Relaxed structures from a DFT study of interstitial H in C (Fd-3m)

They can include metastable forms and reference structures, such as a clean host or a free molecule. Learned potentials proposed many of the starting structures, and made any amorphous part.

A periodic cell (C256H, charge +1), relaxed in HSE06:
257
Lattice="-7.0913 7.0913 7.0913 7.0913 -7.0913 7.0913 7.0913 7.0913 -7.0913" pbc="T T T"
C 6.204 6.205 -6.202
C 7.092 5.319 -5.317
C 5.318 7.092 -5.317
C 6.207 4.435 -4.431
C 4.432 6.206 -4.431
C 3.546 3.547 -3.546
C 7.092 3.546 -3.545
C 5.319 5.319 -3.545
C 3.546 7.091 -3.545
C 2.659 2.658 -2.659
C 6.206 2.66 -2.658
C 9.75 2.659 -2.659
C 4.432 4.433 -2.658
C 7.978 4.432 -2.659
C 2.66 6.205 -2.658
C 6.205 6.205 -2.66
C 4.432 7.978 -2.659
C 2.659 9.748 -2.658
C 3.545 1.772 -1.773
C 7.091 1.773 -1.772
C 10.634 1.774 -1.771
C 5.318 3.546 -1.773
C 8.863 3.546 -1.772
C 3.546 5.318 -1.772
C 7.091 5.318 -1.774
C 1.773 7.09 -1.772
C 5.319 7.091 -1.773
C 3.546 8.863 -1.772
C 1.773 10.63 -1.766
C 2.659 0.886 -0.885
C 6.204 0.886 -0.887
C 9.748 0.886 -0.885
C 13.293 0.885 -0.882
C 0.886 2.658 -0.886
C 4.432 2.659 -0.886
C 7.977 2.658 -0.886
C 2.659 4.431 -0.887
C 6.205 4.432 -0.886
C 0.887 6.204 -0.887
C 4.433 6.205 -0.885
C 2.659 7.977 -0.886
C 0.886 9.747 -0.883
C 0.884 13.294 -0.881
C -0.002 0 0.003
C 3.545 -0.001 0
C 7.09 0 0
C 10.632 0.001 0.005
C 1.772 1.772 0.001
C 5.317 1.771 -0.001
C 8.863 1.772 0.001
C -0.001 3.545 0
C 3.544 3.545 -0.001
C 7.089 3.543 0
C 10.636 3.545 0.001
C 1.772 5.317 -0.001
C 5.319 5.318 0
C 8.859 5.318 -0.002
C 0.001 7.091 0
C 3.545 7.09 0
C 1.773 8.862 0.002
C 0.001 10.635 0.004
C 1.773 12.408 0.003
C 2.659 -0.887 0.887
C 6.204 -0.886 0.886
C 9.748 -0.885 0.889
C 0.886 0.886 0.887
C 4.431 0.885 0.886
C 7.977 0.885 0.887
C 11.522 0.886 0.888
C -0.887 2.659 0.887
C 2.658 2.659 0.886
C 6.202 2.656 0.887
C 9.75 2.657 0.887
C 0.886 4.432 0.886
C 4.43 4.431 0.887
C 7.977 4.425 0.889
C -0.884 6.205 0.885
C 2.658 6.204 0.886
C 6.205 6.207 0.892
C 0.887 7.977 0.887
C 4.43 7.978 0.886
C -0.884 9.751 0.888
C 2.659 9.75 0.887
C 0.887 11.523 0.889
C 3.546 -1.774 1.773
C 7.091 -1.772 1.773
C 10.637 -1.771 1.774
C 1.772 -0.001 1.773
C 5.318 -0.001 1.772
C 8.863 0 1.774
C -0.001 1.773 1.773
C 3.542 1.77 1.772
C 7.09 1.77 1.773
C 10.636 1.772 1.774
C -1.773 3.546 1.773
C 1.771 3.545 1.772
C 5.308 3.535 1.773
C 8.863 3.541 1.774
C 0 5.318 1.772
C 3.543 5.317 1.772
C 7.064 5.285 1.778
C -1.768 7.093 1.771
C 1.772 7.091 1.773
C 5.313 7.089 1.775
C 0.002 8.864 1.773
C 3.545 8.864 1.774
C -1.767 10.642 1.773
C 1.773 10.636 1.774
C 2.659 -2.66 2.659
C 6.205 -2.659 2.659
C 9.751 -2.657 2.66
C 0.887 -0.886 2.659
C 4.432 -0.887 2.658
C 7.977 -0.886 2.66
C -0.887 0.887 2.659
C 2.658 0.885 2.658
C 6.204 0.884 2.659
C 9.75 0.886 2.66
C -2.66 2.659 2.659
C 0.885 2.659 2.658
C 4.426 2.653 2.659
C 7.976 2.654 2.661
C -0.886 4.432 2.658
C 2.657 4.432 2.658
C 6.182 4.408 2.668
C 9.751 4.428 2.657
C -2.655 6.205 2.658
C 0.886 6.206 2.658
C 4.426 6.202 2.662
C -0.884 7.979 2.66
C 2.658 7.978 2.66
C 6.196 7.972 2.662
C -2.649 9.761 2.659
C 0.887 9.751 2.66
C 7.868 6.073 2.773
C 3.545 -3.546 3.546
C 7.091 -3.545 3.546
C 1.773 -1.773 3.545
C 5.318 -1.773 3.545
C 8.864 -1.772 3.546
C -0.001 0 3.545
C 3.546 -0.001 3.544
C 7.091 -0.001 3.545
C -1.773 1.773 3.546
C 1.772 1.773 3.543
C 5.317 1.769 3.544
C 8.864 1.77 3.547
C -3.545 3.544 3.547
C 0 3.547 3.544
C 3.541 3.543 3.544
C -1.771 5.318 3.546
C 1.771 5.32 3.544
C -3.539 7.092 3.543
C 0 7.092 3.546
C 3.542 7.091 3.547
C -1.77 8.866 3.545
C 1.772 8.864 3.546
C 5.316 8.865 3.549
C 7.086 3.534 3.551
C 5.303 5.31 3.553
C 8.872 5.301 3.565
C 7.043 7.075 3.6
C 6.205 -4.432 4.432
C 4.432 -2.66 4.432
C 7.978 -2.659 4.432
C 2.66 -0.887 4.43
C 6.206 -0.887 4.431
C 0.886 0.887 4.429
C 4.434 0.885 4.429
C 7.978 0.884 4.433
C -0.888 2.661 4.43
C 2.657 2.66 4.428
C 6.202 2.653 4.436
C -2.659 4.432 4.432
C 0.885 4.436 4.428
C 4.423 4.427 4.436
C 7.97 4.416 4.448
C -4.432 6.209 4.435
C -0.886 6.206 4.432
C 2.656 6.206 4.432
C -2.657 7.98 4.432
C 0.886 7.978 4.432
C 4.427 7.977 4.435
C 6.173 6.191 4.464
C 7.088 -5.319 5.321
C 5.318 -3.546 5.319
C 8.863 -3.547 5.318
C 3.546 -1.773 5.317
C 7.092 -1.773 5.318
C 1.775 0.002 5.313
C 5.322 0 5.315
C 0 1.776 5.314
C 3.55 1.776 5.311
C 7.092 1.77 5.32
C -1.773 3.546 5.318
C 5.317 3.544 5.32
C 1.773 3.554 5.31
C -3.545 5.318 5.319
C -0.001 5.32 5.317
C 3.541 5.32 5.32
C 7.084 5.312 5.333
C -5.319 7.089 5.324
C -1.773 7.091 5.318
C 1.771 7.092 5.319
C 5.303 7.091 5.334
C 4.431 -4.432 6.205
C 2.659 -2.66 6.205
C 6.205 -2.66 6.204
C 0.888 -0.886 6.2
C 4.438 -0.887 6.198
C -0.886 0.889 6.202
C 2.666 0.893 6.191
C 6.208 0.885 6.204
C -2.66 2.659 6.205
C 0.887 2.674 6.19
C 4.433 2.66 6.204
C -4.433 4.431 6.207
C -0.888 4.434 6.204
C 2.657 4.436 6.203
C 6.201 4.427 6.213
C -2.66 6.206 6.205
C 0.885 6.206 6.205
C 4.423 6.205 6.213
C 5.316 -5.318 7.094
C 5.32 -1.773 7.09
C 0.007 0.002 7.084
C 3.561 0.007 7.075
C -1.773 1.772 7.091
C 1.787 1.804 7.06
C 5.324 1.775 7.088
C -3.545 3.545 7.092
C 0 3.55 7.088
C 3.55 3.554 7.088
C -1.774 5.319 7.091
C 1.771 5.321 7.091
C 5.317 5.32 7.096
C 0.902 0.934 7.923
C 4.433 -2.66 7.976
C 2.676 -0.895 7.959
C 4.443 0.891 7.973
C -0.888 2.661 7.975
C 2.667 2.674 7.971
C -2.66 4.432 7.977
C 0.886 4.435 7.977
C 4.434 4.436 7.979
C 1.904 0.109 8.751
C 3.55 -1.773 8.866
C 0.005 1.781 8.861
C 3.569 1.795 8.855
C -1.773 3.546 8.865
C 1.775 3.551 8.862
H 0.909 -0.023 9.307
C 2.693 0.913 9.745
C 0.888 2.664 9.749
C -2.66 2.659 9.75
C 1.77 1.772 10.632
C 0.884 0.878 11.531

A periodic cell (C256H, net moment 1 μB), relaxed in HSE06:
257
Lattice="-7.0913 7.0913 7.0913 7.0913 -7.0913 7.0913 7.0913 7.0913 -7.0913" pbc="T T T"
C 7.088 7.091 -7.088
C 6.204 6.207 -6.201
C 7.094 5.322 -5.316
C 5.317 7.093 -5.316
C 6.211 4.439 -4.43
C 4.432 6.207 -4.43
C 3.549 3.55 -3.547
C 7.093 3.548 -3.544
C 5.32 5.321 -3.544
C 3.546 7.092 -3.544
C 6.206 2.661 -2.657
C 9.75 2.661 -2.657
C 4.433 4.434 -2.657
C 7.979 4.434 -2.657
C 2.66 6.204 -2.658
C 6.206 6.207 -2.657
C 4.433 7.978 -2.657
C 2.657 9.746 -2.655
C 7.09 1.775 -1.771
C 10.634 1.774 -1.771
C 5.319 3.547 -1.771
C 8.864 3.549 -1.77
C 3.547 5.318 -1.771
C 7.093 5.321 -1.771
C 1.774 7.089 -1.772
C 5.321 7.092 -1.77
C 3.547 8.862 -1.771
C 1.769 10.614 -1.75
C 9.747 0.888 -0.884
C 13.291 0.885 -0.882
C 4.43 2.658 -0.888
C 7.976 2.662 -0.883
C 2.658 4.43 -0.888
C 6.206 4.434 -0.883
C 0.888 6.203 -0.887
C 4.434 6.204 -0.883
C 2.66 7.975 -0.884
C 0.887 9.737 -0.873
C 2.657 11.519 -0.882
C 0.881 13.292 -0.88
C 7.088 0 -0.001
C 10.629 0.001 0.007
C 1.77 1.771 -0.002
C 5.316 1.771 -0.002
C 8.861 1.775 0.002
C 3.543 3.544 -0.002
C 7.09 3.549 0.005
C 1.772 5.316 -0.001
C 5.321 5.318 0.005
C 0.003 7.089 0
C 3.547 7.089 0.002
C 1.773 8.857 0.007
C 0.001 10.633 0.007
C 1.772 12.407 0.003
C 9.746 -0.884 0.89
C 0.884 0.886 0.886
C 4.429 0.883 0.885
C 7.975 0.886 0.887
C 11.52 0.888 0.889
C 2.656 2.657 0.885
C 6.199 2.655 0.888
C 9.747 2.661 0.889
C 0.885 4.431 0.885
C 4.427 4.427 0.888
C 7.974 4.436 0.903
C -0.884 6.205 0.884
C 2.658 6.203 0.887
C 6.208 6.202 0.903
C 0.888 7.974 0.89
C 4.433 7.975 0.889
C 2.66 9.748 0.889
C -0.88 9.754 0.889
C 0.888 11.523 0.89
C 10.636 -1.77 1.775
C 1.771 -0.001 1.773
C 5.317 -0.002 1.771
C 8.862 0 1.774
C -0.003 1.774 1.772
C 3.538 1.765 1.771
C 7.088 1.77 1.773
C 10.634 1.775 1.775
C 1.77 3.545 1.771
C 5.295 3.523 1.776
C 8.859 3.545 1.777
C -0.001 5.318 1.771
C 3.542 5.316 1.773
C 7.039 5.267 1.806
C -1.768 7.095 1.769
C 1.772 7.09 1.774
C 5.317 7.087 1.777
C 0.003 8.864 1.775
C 3.547 8.862 1.775
C -1.761 10.65 1.774
C 1.774 10.636 1.775
C 2.66 -2.661 2.66
C 9.752 -2.656 2.659
C 0.887 -0.885 2.66
C 4.432 -0.889 2.657
C 7.978 -0.887 2.658
C -0.888 0.888 2.66
C 2.655 0.883 2.657
C 6.204 0.883 2.657
C 9.749 0.886 2.661
C 4.418 2.646 2.658
C 0.883 2.66 2.657
C 7.973 2.653 2.664
C 11.519 2.662 2.66
C -0.889 4.434 2.657
C 2.655 4.431 2.657
C 6.161 4.389 2.668
C 9.733 4.436 2.662
C 0.885 6.206 2.658
C 4.425 6.2 2.664
C -0.884 7.98 2.659
C 2.658 7.977 2.661
C 6.208 7.961 2.662
C 4.434 9.747 2.66
C -2.637 9.773 2.656
C 0.888 9.751 2.661
C 7.769 5.997 2.867
C 1.774 -1.773 3.546
C 5.32 -1.775 3.543
C 8.865 -1.773 3.546
C -0.001 0.001 3.546
C 3.545 -0.002 3.542
C 7.094 -0.003 3.542
C -1.775 1.775 3.546
C 1.77 1.773 3.542
C 5.314 1.766 3.543
C 8.863 1.77 3.548
C -0.003 3.548 3.543
C 3.538 3.542 3.543
C 10.631 3.549 3.546
C -1.776 5.321 3.543
C 1.77 5.322 3.542
C -0.001 7.093 3.546
C 3.542 7.091 3.548
C -1.77 8.868 3.544
C 1.772 8.865 3.548
C 5.321 8.859 3.546
C 7.078 3.523 3.558
C 5.295 5.306 3.558
C 8.83 5.267 3.597
C 7.039 7.058 3.597
C 4.433 -2.661 4.43
C 7.979 -2.661 4.43
C 2.661 -0.887 4.429
C 6.211 -0.888 4.425
C 0.886 0.888 4.429
C 4.434 0.884 4.425
C 7.979 0.883 4.432
C 6.199 2.647 4.438
C -0.889 2.661 4.43
C 2.656 2.662 4.425
C -2.664 4.434 4.43
C 0.884 4.439 4.425
C 4.419 4.426 4.438
C -0.889 6.207 4.43
C 2.655 6.207 4.432
C -2.663 7.978 4.427
C 0.885 7.979 4.433
C 4.427 7.976 4.437
C 7.968 4.389 4.475
C 6.161 6.196 4.475
C 5.319 -3.547 5.317
C 8.864 -3.549 5.315
C 3.549 -1.772 5.314
C 7.093 -1.775 5.316
C 1.776 0.004 5.313
C 5.331 -0.002 5.305
C 0.001 1.777 5.314
C 3.55 1.778 5.306
C 7.093 1.765 5.322
C -1.775 3.547 5.317
C 5.315 3.543 5.321
C 1.771 3.559 5.305
C -3.552 5.318 5.315
C -0.003 5.321 5.316
C 3.538 5.321 5.322
C 7.078 5.306 5.341
C -1.777 7.092 5.315
C 1.77 7.093 5.319
C 5.295 7.088 5.341
C -3.548 8.862 5.315
C 4.43 -4.431 6.206
C 7.976 -4.436 6.202
C 2.659 -2.654 6.208
C 6.206 -2.661 6.203
C 0.89 -0.882 6.205
C 4.454 -0.883 6.182
C -0.882 0.886 6.208
C 2.671 0.899 6.183
C 6.211 0.884 6.202
C -2.659 2.658 6.206
C 0.889 2.682 6.182
C 4.434 2.662 6.202
C -0.889 4.434 6.203
C 2.656 4.439 6.202
C 6.199 4.426 6.217
C -2.664 6.204 6.202
C 0.883 6.207 6.204
C 4.418 6.206 6.218
C -4.435 7.975 6.203
C -0.889 7.978 6.203
C 3.588 0.008 7.048
C 1.78 1.816 7.048
C 5.316 -5.317 7.093
C 3.543 -3.542 7.093
C 7.09 -3.547 7.089
C 1.775 -1.757 7.096
C 5.322 -1.772 7.087
C 0.015 0.003 7.096
C -1.77 1.771 7.093
C 5.33 1.778 7.086
C -3.545 3.544 7.093
C 0.001 3.55 7.087
C 3.55 3.558 7.086
C -1.775 5.318 7.089
C 1.77 5.322 7.091
C 5.314 5.321 7.098
C -3.548 7.089 7.089
C 2.71 -0.853 7.926
C 0.919 0.937 7.926
C 6.202 -4.431 7.978
C 4.428 -2.654 7.978
C 4.453 0.899 7.965
C -0.882 2.656 7.978
C 2.671 2.681 7.965
C -2.658 4.43 7.978
C 0.886 4.435 7.976
C 4.434 4.439 7.98
C -4.433 6.203 7.978
C -0.888 6.204 7.976
C 1.98 0.207 8.656
C 5.315 -3.542 8.864
C 3.54 -1.757 8.861
C 0.015 1.768 8.861
C 3.588 1.816 8.856
C -1.77 3.543 8.864
C 1.776 3.551 8.86
C -3.545 5.316 8.864
C -0.001 5.318 8.862
H 1.329 -0.443 9.307
C 4.431 -0.882 9.746
C 2.71 0.937 9.717
C 0.89 2.659 9.746
C -0.885 4.43 9.749
C 3.54 0.003 10.621
C 1.775 1.768 10.621
C -3.544 3.544 10.637
C 0.002 3.543 10.635
C 2.642 -0.889 11.519
C 0.883 0.87 11.519
C -0.885 2.656 11.522
C 2.659 2.656 11.518
C 1.768 -0.005 12.41
C -0.001 1.767 12.407

A periodic cell (C256H, charge -1), relaxed in HSE06:
257
Lattice="-7.0913 7.0913 7.0913 7.0913 -7.0913 7.0913 7.0913 7.0913 -7.0913" pbc="T T T"
C 7.095 5.327 -5.321
C 6.21 4.445 -4.427
C 7.973 6.208 -4.44
C 6.195 7.98 -4.441
C 8.859 5.314 -3.558
C 7.075 7.094 -3.562
C 7.094 3.549 -3.543
C 3.55 3.574 -3.517
C 5.316 5.327 -3.541
C 2.661 2.666 -2.655
C 7.974 4.43 -2.662
C 2.656 6.209 -2.655
C 6.196 6.208 -2.663
C 4.429 7.981 -2.66
C 6.21 2.665 -2.646
C 4.429 4.449 -2.643
C 3.546 1.776 -1.77
C 7.095 1.771 -1.765
C 1.77 3.548 -1.77
C 8.859 3.533 -1.778
C 5.316 3.55 -1.765
C 3.544 5.328 -1.763
C 7.078 5.314 -1.778
C 1.769 7.094 -1.77
C 5.315 7.094 -1.773
C 3.544 8.867 -1.774
C 1.775 10.64 -1.775
C 2.659 0.889 -0.887
C 6.205 0.884 -0.883
C 9.755 0.884 -0.882
C 4.429 2.66 -0.883
C 7.973 2.652 -0.884
C 11.523 2.657 -0.889
C 2.656 4.436 -0.882
C 6.196 4.428 -0.884
C 9.737 4.41 -0.899
C 0.882 6.209 -0.882
C 4.429 6.21 -0.882
C 7.954 6.192 -0.899
C 2.658 7.98 -0.886
C 6.202 7.978 -0.889
C 0.891 9.757 -0.884
C 3.547 0.002 0
C 7.092 -0.002 0.003
C 10.638 0 0.002
C 1.771 1.776 -0.001
C 5.314 1.769 0.003
C 8.863 1.77 0.003
C 3.543 3.547 0.003
C 7.075 3.53 0.003
C 10.631 3.541 -0.005
C 1.769 5.322 0.003
C 5.315 5.318 0.003
C 8.817 5.273 -0.004
C -0.004 7.098 0.006
C 3.545 7.093 0.002
C 7.086 7.086 -0.005
C 1.775 8.867 0.001
C 0.028 10.666 0.005
C 2.663 -0.881 0.884
C 6.206 -0.888 0.887
C 9.751 -0.887 0.889
C 13.296 -0.882 0.884
C 0.885 0.89 0.884
C 4.43 0.885 0.887
C 7.976 0.884 0.889
C 11.521 0.887 0.885
C 2.656 2.661 0.887
C 6.195 2.65 0.888
C 9.748 2.657 0.886
C 0.882 4.438 0.888
C 4.429 4.431 0.889
C 7.949 4.404 0.882
C 2.658 6.206 0.889
C 6.202 6.203 0.886
C 0.891 7.983 0.892
C 4.432 7.976 0.885
C -0.84 9.797 0.891
C 2.662 9.751 0.884
C 0.902 11.54 0.884
C 10.637 -1.77 1.776
C 1.772 0.003 1.769
C 5.318 -0.002 1.774
C 8.862 0 1.775
C 12.405 0.003 1.769
C -0.004 1.776 1.769
C 3.543 1.773 1.774
C 7.087 1.769 1.776
C 10.634 1.774 1.773
C 1.769 3.548 1.773
C 5.314 3.542 1.776
C 8.857 3.542 1.771
C -0.005 5.327 1.773
C 3.544 5.317 1.775
C 7.086 5.313 1.771
C -1.721 7.141 1.825
C 1.775 7.092 1.776
C 5.319 7.089 1.773
C 0.023 8.878 1.786
C 3.548 8.86 1.769
C 1.781 10.641 1.771
C -1.76 10.66 1.786
C 4.433 9.741 2.65
C 9.752 -2.654 2.666
C 4.431 -0.889 2.657
C 7.975 -0.886 2.663
C 11.52 -0.882 2.66
C 2.656 0.886 2.657
C 6.202 0.885 2.663
C 9.748 0.888 2.661
C 0.884 2.662 2.657
C 4.429 2.657 2.663
C 7.975 2.657 2.662
C -0.889 4.438 2.657
C 2.659 4.43 2.663
C 6.202 4.43 2.662
C 0.891 6.207 2.666
C 4.433 6.203 2.661
C -0.84 7.983 2.706
C 2.662 7.976 2.66
C -2.655 9.797 2.706
C 0.899 9.756 2.665
C 2.661 11.52 2.651
C 5.316 -1.779 3.541
C 8.862 -1.77 3.548
C 3.54 -0.005 3.541
C 10.634 0.003 3.547
C -1.777 1.776 3.542
C 1.766 1.771 3.541
C 8.861 1.773 3.548
C -0.002 3.548 3.544
C 7.089 3.544 3.548
C -1.774 5.327 3.541
C 1.775 5.317 3.548
C 5.318 5.316 3.548
C -3.54 7.098 3.542
C 3.548 7.089 3.547
C 1.781 8.862 3.55
C 3.548 10.621 3.529
C 7.086 -0.001 3.55
C 5.314 1.769 3.55
C 3.544 3.541 3.55
C 0.028 7.097 3.574
C -1.76 8.878 3.569
C 4.427 -2.687 4.404
C 7.975 -2.657 4.434
C 2.646 -0.899 4.409
C 6.196 -0.886 4.437
C 0.858 0.882 4.404
C 4.426 0.881 4.436
C 7.973 0.888 4.437
C -0.889 2.662 4.43
C 2.659 2.651 4.437
C 6.202 2.657 4.438
C 9.75 2.663 4.43
C -2.658 4.438 4.428
C 0.888 4.43 4.434
C 4.433 4.428 4.437
C 7.979 4.434 4.43
C -4.429 6.209 4.428
C -0.88 6.207 4.437
C 2.663 6.203 4.436
C 6.208 6.205 4.43
C -2.654 7.983 4.438
C 0.902 7.976 4.449
C 4.434 7.976 4.431
C 2.661 9.743 4.428
C 5.316 -3.55 5.312
C 3.541 -1.819 5.272
C 7.085 -1.77 5.321
C 1.726 -0.004 5.272
C 5.298 -0.004 5.329
C -0.005 1.771 5.312
C 3.541 1.753 5.329
C 7.086 1.773 5.327
C -1.773 3.548 5.316
C 1.775 3.541 5.321
C 5.318 3.541 5.327
C -3.544 5.322 5.315
C 0.002 5.317 5.321
C 3.548 5.316 5.322
C 7.093 5.321 5.317
C -5.316 7.094 5.315
C -1.771 7.092 5.321
C 1.782 7.09 5.328
C 5.321 7.091 5.317
C 3.548 8.861 5.318
C 6.206 -6.204 6.203
C 7.975 -4.428 6.205
C 6.196 -2.654 6.205
C 4.383 -0.938 6.153
C 2.607 0.838 6.153
C 6.195 0.891 6.225
C 4.436 2.65 6.225
C -2.659 2.661 6.203
C 0.891 2.651 6.205
C -4.429 4.436 6.202
C -0.884 4.43 6.205
C 2.663 4.428 6.209
C 6.211 4.437 6.207
C -6.202 6.209 6.202
C -2.657 6.206 6.204
C 0.89 6.203 6.209
C 4.434 6.205 6.206
C 3.318 -0.227 6.864
C 7.092 -7.088 7.089
C 5.318 -5.317 7.089
C 7.086 -3.541 7.09
C 5.298 -1.762 7.087
C -1.772 1.773 7.089
C 1.782 1.753 7.087
C 5.37 1.825 7.14
C -3.543 3.547 7.089
C 0.004 3.541 7.09
C 3.551 3.543 7.097
C -5.309 5.328 7.09
C -1.771 5.317 7.091
C 1.775 5.316 7.094
C 5.321 5.321 7.092
H 3.989 0.444 7.535
C 2.607 -0.938 7.929
C 6.202 -4.428 7.976
C 4.426 -2.655 7.972
C 6.195 -0.866 7.982
C 0.89 0.881 7.972
C 2.679 2.65 7.982
C -0.883 2.657 7.976
C -2.657 4.431 7.975
C 0.891 4.428 7.979
C 4.437 4.438 7.983
C 4.659 1.114 8.205
C 3.541 -1.762 8.844
C 1.782 -0.004 8.844
C 5.314 -3.541 8.86
C 0.004 1.769 8.86
C 3.594 1.825 8.916
C -1.77 3.542 8.861
C 1.781 3.541 8.864
C -3.543 5.318 8.861
C 0.002 5.316 8.864
C 4.429 -4.428 9.748
C 2.659 -2.654 9.742
C 0.891 -0.886 9.742
C 4.436 -0.866 9.741
C -0.883 0.885 9.748
C 2.679 0.891 9.741
C 0.892 2.657 9.748
C -0.885 4.43 9.748
C 3.544 -3.541 10.632
C 1.775 -1.77 10.632
C 0.004 -0.001 10.632
C -1.77 1.769 10.634
C 1.781 1.773 10.632
C 0.002 3.544 10.635
C 0.891 0.888 11.519
C -0.885 2.657 11.521
C 0.002 1.773 12.407
